Relaxed surfaces of Sc3In2Te6 (C2/m)

Miller indices refer to the conventional cell with roughly a = 7.3 Å, b = 12.6 Å, c = 8.1 Å, beta = 107.5°. A slab's termination, or an adsorbate's site, needn't be the most stable one. Unless it was free, the lattice is the bulk crystal's, which may come from another functional.

A (001) slab with H added as an adsorbate (1 H, 2 In, 3 Sc and 6 Te atoms), relaxed in RPBE with the first 7 atoms held:
12
Lattice="7.3789 0 0 -3.6894 6.3913 0 0 0 22.7901" pbc="T T F"
In 1.205 2.087 6.534
Te 2.464 4.269 8.436
Te 6.142 2.131 8.498
Te -1.225 6.386 8.498
Sc 0 0 10.145
Sc 3.628 2.166 10.145
Sc 0.061 4.225 10.145
Te -2.443 4.281 11.838
Te 1.194 2.137 11.885
H -0.038 5.464 12.095
Te 4.952 0.223 12.167
In 2.659 4.06 13.972

A (001) slab (2 In, 3 Sc and 6 Te atoms), relaxed in RPBE with the first 7 atoms held:
11
Lattice="7.3789 0 0 -3.6894 6.3913 0 0 0 22.7901" pbc="T T F"
In 1.205 2.087 6.534
Te 2.464 4.269 8.436
Te 6.142 2.131 8.498
Te -1.225 6.386 8.498
Sc 0 0 10.145
Sc 3.628 2.166 10.145
Sc 0.061 4.225 10.145
Te 4.915 0.006 11.787
Te 1.226 2.123 11.849
Te -2.452 4.26 11.786
In 2.485 4.305 13.745

A (001) slab with O added as an adsorbate (2 In, 1 O, 3 Sc and 6 Te atoms), relaxed in RPBE with the first 7 atoms held:
12
Lattice="7.3789 0 0 -3.6894 6.3913 0 0 0 22.7901" pbc="T T F"
In 1.205 2.087 6.534
Te 2.464 4.269 8.436
Te 6.142 2.131 8.498
Te -1.225 6.386 8.498
Sc 0 0 10.145
Sc 3.628 2.166 10.145
Sc 0.061 4.225 10.145
O 1.677 1.398 10.782
Te 4.897 0.044 11.783
Te 4.868 4.25 11.822
Te 0.747 2.435 12.339
In 2.604 4.606 13.89

A (001) slab with CO added as an adsorbate (1 C, 2 In, 1 O, 3 Sc and 6 Te atoms), relaxed in RPBE with the first 7 atoms held:
13
Lattice="7.3789 0 0 -3.6894 6.3913 0 0 0 22.7901" pbc="T T F"
In 1.205 2.087 6.534
Te 2.464 4.269 8.436
Te 6.142 2.131 8.498
Te -1.225 6.386 8.498
Sc 0 0 10.145
Sc 3.628 2.166 10.145
Sc 0.061 4.225 10.145
Te 4.915 0.006 11.788
Te -2.453 4.261 11.787
Te 1.226 2.123 11.85
In 2.488 4.309 13.748
C 6.251 1.665 16.377
O -1.517 2.736 16.379

A (001) slab with C added as an adsorbate (1 C, 2 In, 3 Sc and 6 Te atoms), relaxed in RPBE with the first 7 atoms held:
12
Lattice="7.3789 0 0 -3.6894 6.3913 0 0 0 22.7901" pbc="T T F"
In 1.205 2.087 6.534
Te 2.464 4.269 8.436
Te 6.142 2.131 8.498
Te -1.225 6.386 8.498
Sc 0 0 10.145
Sc 3.628 2.166 10.145
Sc 0.061 4.225 10.145
C -0.492 2.126 10.589
Te 1.328 2.041 11.874
Te 4.853 4.275 11.908
Te 1.096 6.379 11.882
In 2.442 4.483 13.883

A (001) slab with C added as an adsorbate (1 C, 2 In, 3 Sc and 6 Te atoms), relaxed in RPBE with the first 7 atoms held:
12
Lattice="7.3789 0 0 -3.6894 6.3913 0 0 0 22.7901" pbc="T T F"
In 1.205 2.087 6.534
Te 2.464 4.269 8.436
Te 6.142 2.131 8.498
Te -1.225 6.386 8.498
Sc 0 0 10.145
Sc 3.628 2.166 10.145
Sc 0.061 4.225 10.145
Te 1.298 1.981 11.859
Te 4.705 0.095 12.015
Te -2.434 4.474 12.033
C -0.243 4.686 12.315
In 0.31 3.726 14.396

A (001) slab with N added as an adsorbate (2 In, 1 N, 3 Sc and 6 Te atoms), relaxed in RPBE with the first 7 atoms held:
12
Lattice="7.3789 0 0 -3.6894 6.3913 0 0 0 22.7901" pbc="T T F"
In 1.205 2.087 6.534
Te 2.464 4.269 8.436
Te 6.142 2.131 8.498
Te -1.225 6.386 8.498
Sc 0 0 10.145
Sc 3.628 2.166 10.145
Sc 0.061 4.225 10.145
Te 1.309 2.267 11.95
Te 4.805 4.147 12.004
Te 1.19 6.234 12.006
N 3.432 5.947 12.157
In 2.636 4.561 14.28

A (001) slab with N added as an adsorbate (2 In, 1 N, 3 Sc and 6 Te atoms), relaxed in RPBE with the first 7 atoms held:
12
Lattice="7.3789 0 0 -3.6894 6.3913 0 0 0 22.7901" pbc="T T F"
In 1.205 2.087 6.534
Te 2.464 4.269 8.436
Te 6.142 2.131 8.498
Te -1.225 6.386 8.498
Sc 0 0 10.145
Sc 3.628 2.166 10.145
Sc 0.061 4.225 10.145
Te 1.268 6.305 11.87
Te 1.205 2.309 12.106
N 3.415 2.556 12.144
Te 4.71 4.34 12.111
In 2.287 4.528 14.259

A (001) slab with N added as an adsorbate (2 In, 1 N, 3 Sc and 6 Te atoms), relaxed in RPBE with the first 7 atoms held:
12
Lattice="7.3789 0 0 -3.6894 6.3913 0 0 0 22.7901" pbc="T T F"
In 1.205 2.087 6.534
Te 2.464 4.269 8.436
Te 6.142 2.131 8.498
Te -1.225 6.386 8.498
Sc 0 0 10.145
Sc 3.628 2.166 10.145
Sc 0.061 4.225 10.145
Te 1.3 1.984 11.873
Te 4.697 0.178 12.098
Te -2.493 4.532 12.13
N -0.317 4.822 12.085
In 0.253 3.894 14.205

A (001) slab with In2 beyond the crystal's formula (10 In, 12 Sc and 24 Te atoms), relaxed in r2SCAN+rVV10:
46
Lattice="7.2213 0 0 0.0077 12.5121 0 0 0 29.8967" pbc="T T F"
In 4.8 4.079 7.569
In 1.199 6.251 7.565
In 1.148 10.521 7.572
Te 2.429 0.024 9.49
Te 6.029 2.066 9.497
Te 2.39 4.171 9.548
Te 5.987 6.271 9.495
Te 2.419 8.35 9.491
Te 6.006 10.425 9.551
Sc 3.655 2.048 11.182
Sc 7.146 4.154 11.178
Sc 3.588 6.271 11.219
Sc 0.014 8.366 11.183
Sc 3.598 10.475 11.182
Sc 0.053 12.506 11.151
Te 4.825 0.01 12.874
Te 1.203 2.079 12.851
Te 4.799 4.173 12.874
Te 1.176 6.266 12.858
Te 4.8 8.344 12.861
Te 1.228 10.431 12.877
In 2.427 0.032 14.945
In 6.056 2.084 14.946
In 5.997 6.278 14.951
In 2.405 8.331 14.952
Te 0.032 0.019 17.036
Te 3.656 2.097 17.039
Te 0.032 4.19 17.023
Te 3.628 6.284 17.046
Te 0.006 8.352 17.023
Te 3.611 10.443 17.02
Sc 1.244 2.091 18.678
Sc 4.907 4.208 18.718
Sc 1.177 6.314 18.715
Sc 4.786 8.369 18.746
Sc 1.242 10.399 18.715
Sc 4.825 12.509 18.714
Te 2.441 4.191 20.349
Te 6.054 10.45 20.346
Te 2.413 0.013 20.405
Te 6.066 2.091 20.402
Te 6.024 6.296 20.4
Te 2.403 8.338 20.407
In 3.633 2.111 22.332
In 0.032 4.283 22.327
In 3.692 10.354 22.324

A (001) slab with In2 beyond the crystal's formula (6 In, 6 Sc and 12 Te atoms), relaxed in r2SCAN+rVV10:
24
Lattice="7.2252 0 0 -3.6126 6.2527 0 0 0 29.8967" pbc="T T F"
In 1.206 2.07 7.375
In -2.406 4.183 7.375
Te 2.419 0 9.332
Te 6.008 2.074 9.321
Te 2.395 4.179 9.321
Sc 0.004 0 11.064
Sc 3.607 2.118 11.066
Sc -0.006 4.134 11.066
Te 4.8 0 12.677
Te 1.209 2.071 12.701
Te -2.403 4.182 12.701
In 6.009 2.064 14.948
In 2.396 4.188 14.948
Te 7.217 0 17.22
Te 3.583 2.071 17.196
Te -0.03 4.182 17.196
Sc 4.789 0 18.833
Sc 1.185 2.118 18.83
Sc 4.798 4.134 18.83
Te 2.373 0 20.565
Te 6.01 2.074 20.576
Te 2.397 4.179 20.576
In 3.586 2.07 22.522
In -0.026 4.183 22.522

A (001) slab (4 In, 6 Sc and 12 Te atoms), relaxed in r2SCAN+rVV10:
22
Lattice="7.2252 0 0 -3.6126 6.2527 0 0 0 29.8967" pbc="T T F"
In 1.221 2.035 7.685
Te 5.999 2.063 9.612
Te 2.419 4.166 9.612
Te -1.197 6.22 9.688
Sc 7.204 0.01 11.247
Sc 3.597 2.097 11.247
Sc 0.027 4.102 11.238
Te 1.191 2.087 13.006
Te 4.806 4.13 12.986
Te 1.225 6.233 12.985
In 5.987 2.072 14.949
In 2.418 4.181 14.948
Te 7.18 0.02 16.911
Te 3.599 2.122 16.911
Te -0.011 4.166 16.891
Sc 4.808 4.155 18.649
Sc 1.201 6.243 18.649
Sc 1.153 2.15 18.658
Te 2.377 0.033 20.209
Te 5.986 2.087 20.285
Te 2.406 4.19 20.285
In -0.041 4.218 22.212

A (001) slab with In2Sc3Te4 beyond the crystal's formula (8 In, 12 Sc and 22 Te atoms), relaxed in r2SCAN+rVV10:
42
Lattice="7.2252 0 0 0 12.5054 0 0 0 29.8967" pbc="T T F"
In 1.24 2.112 7.375
In 1.24 10.394 7.375
Te 2.456 0 9.336
Te 6.042 2.122 9.323
Te 6.042 10.384 9.323
Te 2.365 4.205 9.372
Te 2.365 8.301 9.372
Sc 7.219 0 10.986
Sc 3.668 2.111 11.031
Sc 3.668 10.395 11.031
Sc 0.123 3.873 11.162
Sc 3.258 6.253 11.17
Sc 0.123 8.632 11.162
Te 4.836 4.256 12.586
Te 4.836 8.25 12.586
Te 4.836 0 12.689
Te 0.95 6.253 12.703
Te 1.297 1.96 12.802
Te 1.297 10.545 12.802
In 6.009 2.106 14.948
In 2.396 4.2 14.948
In 2.396 8.306 14.948
In 6.009 10.399 14.948
Te 3.495 1.96 17.095
Te 3.495 10.545 17.095
Te 7.181 0 17.208
Te 3.843 6.253 17.194
Te 7.181 4.256 17.311
Te 7.181 8.25 17.311
Sc 4.67 3.873 18.734
Sc 1.534 6.253 18.727
Sc 4.67 8.632 18.734
Sc 4.798 0 18.911
Sc 1.125 2.111 18.865
Sc 1.125 10.395 18.865
Te 2.427 4.205 20.524
Te 2.427 8.301 20.524
Te 2.336 0 20.561
Te 5.975 2.122 20.574
Te 5.975 10.384 20.574
In 3.552 2.112 22.522
In 3.552 10.394 22.522
